Relaxed structures: TiAl(101) on BaO-ended BaZrO3(001) (cubic perovskite structure)

The metal film is strained to fit the substrate, and the learned potential PET-MAD placed it. DFT then relaxed the substrate's upper half and the film's two nearest planes, with the rest of the film rigid.

The substrate's slab alone (10 Ba, 30 O and 10 Zr atoms), relaxed in r2SCAN+rVV10:
50
Lattice="4.1933 4.1933 0 -12.5798 8.3866 0 0 0 27.2968" pbc="T T F"
Zr -2.096 2.097 5.516
O 0 2.097 5.503
Zr 2.097 2.097 5.516
O -6.29 4.193 5.5
O -2.097 4.193 5.5
O 2.096 4.193 5.5
O -8.387 6.29 5.503
Zr -6.29 6.29 5.516
O -4.193 6.29 5.503
Zr -2.096 6.29 5.516
O 0 6.29 5.503
O -10.483 8.386 5.5
O -6.29 8.386 5.5
O -8.387 10.483 5.503
Zr -6.29 10.483 5.516
Ba 0 0 7.491
O -2.097 2.097 7.491
O 2.097 2.097 7.491
Ba -4.193 4.193 7.491
Ba 0 4.193 7.491
O -6.29 6.29 7.491
O -2.097 6.29 7.491
Ba -8.387 8.387 7.491
Ba -4.193 8.387 7.491
O -6.29 10.483 7.491
O 0 2.095 9.643
O -6.29 4.193 9.643
O -2.096 4.193 9.643
O 2.097 4.193 9.643
O -8.386 6.289 9.643
O -4.193 6.288 9.643
O 0 6.288 9.643
O -10.483 8.386 9.643
O -6.29 8.386 9.643
O -8.386 10.482 9.643
Zr -2.098 2.1 9.67
Zr 2.095 2.1 9.67
Zr -6.291 6.294 9.67
Zr -2.098 6.294 9.67
Zr -6.291 10.487 9.67
Ba -0.006 0.018 11.556
Ba -4.2 4.212 11.556
Ba -0.007 4.212 11.556
Ba -8.393 8.405 11.556
Ba -4.2 8.405 11.556
O -2.091 2.08 11.696
O -6.284 6.274 11.696
O -2.091 6.274 11.696
O -10.477 10.467 11.696
O -6.284 10.467 11.696

The strained film alone (24 Al and 24 Ti atoms), relaxed in r2SCAN+rVV10:
48
Lattice="4.1933 4.1933 0 -12.5798 8.3866 0 0 0 27.2968" pbc="T T F"
Al -0.425 1.905 13.881
Al -3.221 2.603 13.881
Al -1.824 7.496 13.882
Al -4.619 8.194 13.882
Al -7.414 8.893 13.882
Al -10.209 9.593 13.882
Ti 1.646 3.979 13.988
Ti -1.15 4.677 13.986
Ti -3.946 5.375 13.987
Ti -6.742 6.075 13.988
Ti -9.536 6.774 13.987
Ti -8.137 11.667 13.988
Al 0.028 3.401 16.191
Al -2.766 4.099 16.191
Al -5.562 4.798 16.192
Ti 2.132 5.491 16.2
Ti -0.663 6.19 16.199
Ti -3.46 6.888 16.201
Ti -6.255 7.586 16.201
Ti -9.05 8.286 16.201
Ti -11.845 8.987 16.202
Al -4.165 9.69 16.192
Al -6.959 10.389 16.191
Al -9.752 11.089 16.192
Ti 1.208 2.161 18.49
Ti -1.588 2.86 18.49
Ti -4.384 3.559 18.49
Al 3.304 4.258 18.49
Al 0.509 4.957 18.49
Al -2.287 5.656 18.49
Al -5.082 6.355 18.49
Al -7.878 7.053 18.49
Al -10.673 7.752 18.49
Ti -2.986 8.451 18.49
Ti -5.781 9.15 18.49
Ti -8.577 9.849 18.49
Al -0.437 1.648 20.797
Al -3.232 2.347 20.797
Ti 1.66 3.744 20.797
Ti -1.136 4.443 20.797
Ti -3.931 5.142 20.797
Ti -6.727 5.841 20.797
Ti -9.522 6.54 20.797
Al -1.834 7.239 20.797
Al -4.63 7.938 20.797
Al -7.426 8.637 20.797
Al -10.221 9.335 20.797
Ti -8.124 11.432 20.797
